Relaxed surfaces of SrTeHg3Pt (Cmcm)

Miller indices refer to the conventional cell with roughly a = 4.7 Å, b = 60.8 Å, c = 4.7 Å. A slab's termination, or an adsorbate's site, needn't be the most stable one. Unless it was free, the lattice is the bulk crystal's, which may come from another functional.

A (010) slab (12 Hg, 4 Pt, 4 Sr and 4 Te atoms), relaxed in RPBE with the first 14 atoms held:
24
Lattice="4.7861 0 0 0 4.8804 0 0 0 43.0592" pbc="T T F"
Hg 3.59 0 6.391
Hg 1.197 2.44 6.477
Pt 1.197 0 7.988
Hg 3.59 0 9.525
Hg 1.197 2.44 9.589
Pt 1.197 0 11.02
Hg 3.59 0 12.622
Hg 1.197 2.44 12.657
Hg 1.197 0 14.895
Hg 3.59 2.44 14.86
Pt 3.59 0 16.497
Hg 3.59 2.44 17.94
Hg 1.197 0 17.978
Pt 3.59 0 19.519
Hg 3.59 2.44 21.042
Hg 1.197 0 21.091
Sr 3.59 0 23.888
Te 1.197 2.44 23.933
Te 3.59 0 27.311
Sr 1.197 2.44 27.314
Te 1.197 2.44 30.702
Sr 3.59 0 30.757
Sr 1.197 2.44 34.005
Te 3.59 0 34.186

A (010) slab (12 Hg, 4 Pt, 4 Sr and 4 Te atoms), relaxed in RPBE with the first 10 atoms held:
24
Lattice="4.7861 0 0 0 4.8804 0 0 0 43.0592" pbc="T T F"
Te 3.59 0 6.418
Sr 1.197 2.44 6.592
Sr 3.59 0 9.852
Te 1.197 2.44 9.895
Te 3.59 0 13.309
Sr 1.197 2.44 13.27
Sr 3.59 0 16.724
Te 1.197 2.44 16.661
Hg 1.197 0 19.492
Hg 3.59 2.44 19.526
Pt 3.59 0 21.053
Hg 1.197 0 22.588
Hg 3.59 2.44 22.655
Pt 3.59 0 24.083
Hg 1.197 0 25.674
Hg 3.59 2.44 25.784
Hg 1.197 2.44 27.953
Hg 3.59 0 28.14
Pt 1.197 0 29.724
Hg 1.197 2.44 31.097
Hg 3.59 0 31.226
Pt 1.197 0 32.747
Hg 1.197 2.44 34.234
Hg 3.59 0 34.353

A (010) slab with O added as an adsorbate (24 Hg, 1 O, 8 Pt, 8 Sr and 8 Te atoms), relaxed in RPBE with the first 28 atoms held:
49
Lattice="4.7861 4.8804 0 -4.7861 4.8804 0 0 0 43.0592" pbc="T T F"
Hg -1.197 4.88 6.391
Hg 3.59 4.88 6.391
Hg 1.197 2.44 6.477
Hg 1.197 7.321 6.477
Pt -3.59 4.88 7.988
Pt 1.197 4.88 7.988
Hg -1.197 4.88 9.525
Hg 3.59 4.88 9.525
Hg 1.197 2.44 9.589
Hg 1.197 7.321 9.589
Pt -3.59 4.88 11.02
Pt 1.197 4.88 11.02
Hg -1.197 4.88 12.622
Hg 3.59 4.88 12.622
Hg 1.197 2.44 12.657
Hg 1.197 7.321 12.657
Hg -1.197 2.44 14.86
Hg -3.59 4.88 14.895
Hg 1.197 4.88 14.895
Hg -1.197 7.321 14.86
Pt -1.197 4.88 16.497
Pt 3.59 4.88 16.497
Hg -1.197 2.44 17.94
Hg -1.197 7.321 17.94
Hg -3.59 4.88 17.978
Hg 1.197 4.88 17.978
Pt -1.197 4.88 19.519
Pt 3.59 4.88 19.519
Hg -1.197 2.437 21.036
Hg -1.197 7.319 21.037
Hg -3.591 4.875 21.088
Hg 1.197 4.875 21.088
Te 1.185 2.44 23.927
Sr -1.197 4.89 23.869
Sr 3.59 4.869 23.882
Te 1.208 7.32 23.927
Sr 1.17 2.447 27.314
Te -1.197 4.916 27.297
Te 3.59 4.859 27.3
Sr 1.223 7.328 27.314
Te 1.105 2.454 30.708
Sr -1.197 4.979 30.699
Te 1.288 7.334 30.708
Sr 3.59 4.794 30.753
Sr 0.867 2.415 34.073
Te 3.59 4.489 34.131
Sr 1.526 7.295 34.073
Te -1.197 5.352 34.236
O -1.197 3.355 34.693

A (010) slab (24 Hg, 8 Pt, 8 Sr and 8 Te atoms), relaxed in RPBE with the first 28 atoms held:
48
Lattice="4.7861 4.8804 0 -4.7861 4.8804 0 0 0 43.0592" pbc="T T F"
Hg -1.197 4.88 6.391
Hg 3.59 4.88 6.391
Hg 1.197 2.44 6.477
Hg 1.197 7.321 6.477
Pt -3.59 4.88 7.988
Pt 1.197 4.88 7.988
Hg -1.197 4.88 9.525
Hg 3.59 4.88 9.525
Hg 1.197 2.44 9.589
Hg 1.197 7.321 9.589
Pt -3.59 4.88 11.02
Pt 1.197 4.88 11.02
Hg -1.197 4.88 12.622
Hg 3.59 4.88 12.622
Hg 1.197 2.44 12.657
Hg 1.197 7.321 12.657
Hg -1.197 2.44 14.86
Hg -3.59 4.88 14.895
Hg 1.197 4.88 14.895
Hg -1.197 7.321 14.86
Pt -1.197 4.88 16.497
Pt 3.59 4.88 16.497
Hg -1.197 2.44 17.94
Hg -1.197 7.321 17.94
Hg -3.59 4.88 17.978
Hg 1.197 4.88 17.978
Pt -1.197 4.88 19.519
Pt 3.59 4.88 19.519
Hg -1.197 2.439 21.038
Hg -1.197 7.318 21.038
Hg -3.589 4.878 21.091
Hg 1.196 4.878 21.091
Te 1.196 2.426 23.922
Sr -1.197 4.868 23.878
Sr 3.59 4.867 23.877
Te 1.197 7.307 23.922
Sr 1.197 2.421 27.303
Te -1.197 4.861 27.298
Te 3.59 4.861 27.297
Sr 1.196 7.301 27.303
Te 1.196 2.417 30.688
Sr -1.197 4.858 30.743
Sr 3.59 4.858 30.743
Te 1.197 7.298 30.688
Sr 1.197 2.416 33.992
Sr 1.196 7.296 33.992
Te -1.197 4.856 34.174
Te 3.59 4.857 34.171

A (010) slab with O2H added as an adsorbate (1 H, 24 Hg, 2 O, 8 Pt, 8 Sr and 8 Te atoms), relaxed in RPBE with the first 20 atoms held:
51
Lattice="4.7861 4.8804 0 -4.7861 4.8804 0 0 0 43.0592" pbc="T T F"
Te -1.197 4.88 6.418
Te 3.59 4.88 6.418
Sr 1.197 2.44 6.592
Sr 1.197 7.321 6.592
Te 1.197 2.44 9.895
Sr -1.197 4.88 9.852
Sr 3.59 4.88 9.852
Te 1.197 7.321 9.895
Sr 1.197 2.44 13.27
Te -1.197 4.88 13.309
Te 3.59 4.88 13.309
Sr 1.197 7.321 13.27
Te 1.197 2.44 16.661
Sr -1.197 4.88 16.724
Sr 3.59 4.88 16.724
Te 1.197 7.321 16.661
Hg -1.197 2.44 19.526
Hg -3.59 4.88 19.492
Hg 1.197 4.88 19.492
Hg -1.197 7.321 19.526
Pt -1.2 4.883 21.044
Pt 3.59 4.874 21.042
Hg -1.226 2.429 22.62
Hg 1.2 4.823 22.597
Hg -3.591 4.922 22.604
Hg -1.184 7.312 22.642
Pt 3.593 4.833 24.091
Pt -1.19 4.895 24.078
Hg -0.757 2.412 25.604
Hg -3.576 4.311 25.651
Hg 1.192 5.399 25.651
Hg -1.618 7.307 25.766
Hg 1.097 7.341 28.092
Hg 3.029 4.345 28.217
Hg -1.769 5.489 28.228
Hg 0.181 2.492 28.295
Pt -4.16 4.9 29.784
Pt 0.623 4.949 29.791
Hg 0.648 7.361 31.207
Hg 0.65 2.467 31.283
Hg -1.78 4.883 31.291
Hg 3.017 5.01 31.264
Pt -4.187 4.881 32.848
Pt 0.594 4.872 32.815
Hg 2.93 4.585 34.328
Hg 0.332 7.245 34.278
Hg 0.555 2.338 34.374
Hg -1.877 4.786 34.385
O -0.903 3.329 36.033
O -1.862 2.382 36.631
H -1.701 2.553 37.578

A (010) slab with O2H added as an adsorbate (1 H, 24 Hg, 2 O, 8 Pt, 8 Sr and 8 Te atoms), relaxed in RPBE with the first 20 atoms held:
51
Lattice="4.7861 4.8804 0 -4.7861 4.8804 0 0 0 43.0592" pbc="T T F"
Te -1.197 4.88 6.418
Te 3.59 4.88 6.418
Sr 1.197 2.44 6.592
Sr 1.197 7.321 6.592
Te 1.197 2.44 9.895
Sr -1.197 4.88 9.852
Sr 3.59 4.88 9.852
Te 1.197 7.321 9.895
Sr 1.197 2.44 13.27
Te -1.197 4.88 13.309
Te 3.59 4.88 13.309
Sr 1.197 7.321 13.27
Te 1.197 2.44 16.661
Sr -1.197 4.88 16.724
Sr 3.59 4.88 16.724
Te 1.197 7.321 16.661
Hg -1.197 2.44 19.526
Hg -3.59 4.88 19.492
Hg 1.197 4.88 19.492
Hg -1.197 7.321 19.526
Pt -1.227 4.85 21.041
Pt 3.618 4.911 21.036
Hg 1.188 4.966 22.518
Hg -1.221 7.305 22.558
Hg -3.589 4.875 22.744
Hg -1.212 2.442 22.793
Pt 3.525 4.769 23.996
Pt -1.143 4.954 24.046
Hg 1.21 4.31 25.569
Hg -1.031 7.191 25.762
Hg 0.12 1.273 25.949
Hg -2.26 3.49 26.078
Hg 1.792 6.389 28.036
Hg -0.429 8.782 28.222
Hg 0.793 2.774 28.483
Hg -1.535 5.446 28.659
Pt 0.759 4.999 30.19
Pt -3.834 5.326 30.195
Hg 3.251 5.253 31.347
Hg 0.839 7.598 31.261
Hg 0.826 2.71 31.862
Hg -1.542 5.135 31.907
Pt -4.061 4.98 33.039
Pt 0.999 5.272 33.029
Hg 3.25 4.491 34.576
Hg 1.248 7.578 34.56
Hg -3.009 6.611 35.117
Hg -0.361 4.49 35.156
O -1.877 3.487 36.466
O -1.278 2.409 37.277
H -1.398 2.787 38.169

A (010) slab (24 Hg, 8 Pt, 8 Sr and 8 Te atoms), relaxed in RPBE with the first 20 atoms held:
48
Lattice="4.7861 4.8804 0 -4.7861 4.8804 0 0 0 43.0592" pbc="T T F"
Te -1.197 4.88 6.418
Te 3.59 4.88 6.418
Sr 1.197 2.44 6.592
Sr 1.197 7.321 6.592
Te 1.197 2.44 9.895
Sr -1.197 4.88 9.852
Sr 3.59 4.88 9.852
Te 1.197 7.321 9.895
Sr 1.197 2.44 13.27
Te -1.197 4.88 13.309
Te 3.59 4.88 13.309
Sr 1.197 7.321 13.27
Te 1.197 2.44 16.661
Sr -1.197 4.88 16.724
Sr 3.59 4.88 16.724
Te 1.197 7.321 16.661
Hg -1.197 2.44 19.526
Hg -3.59 4.88 19.492
Hg 1.197 4.88 19.492
Hg -1.197 7.321 19.526
Pt -1.226 4.847 21.038
Pt 3.614 4.909 21.03
Hg 1.191 4.956 22.523
Hg -1.222 7.303 22.552
Hg -3.586 4.873 22.737
Hg -1.209 2.44 22.799
Pt 3.534 4.762 23.998
Pt -1.139 4.958 24.048
Hg 1.217 4.303 25.576
Hg -1.006 7.208 25.751
Hg 0.124 1.279 25.936
Hg -2.236 3.498 26.082
Hg 1.865 6.368 28.019
Hg -0.317 8.795 28.199
Hg 0.809 2.8 28.435
Hg -1.471 5.577 28.648
Pt 0.798 5.004 30.175
Pt -3.748 5.35 30.183
Hg 0.881 7.611 31.227
Hg 3.314 5.261 31.277
Hg 0.91 2.727 31.843
Hg -1.466 5.159 31.929
Pt -4.015 5.002 32.994
Pt 1.102 5.292 32.99
Hg 3.312 4.447 34.546
Hg 1.541 7.597 34.503
Hg -3.011 6.557 35.16
Hg -0.394 4.368 35.274
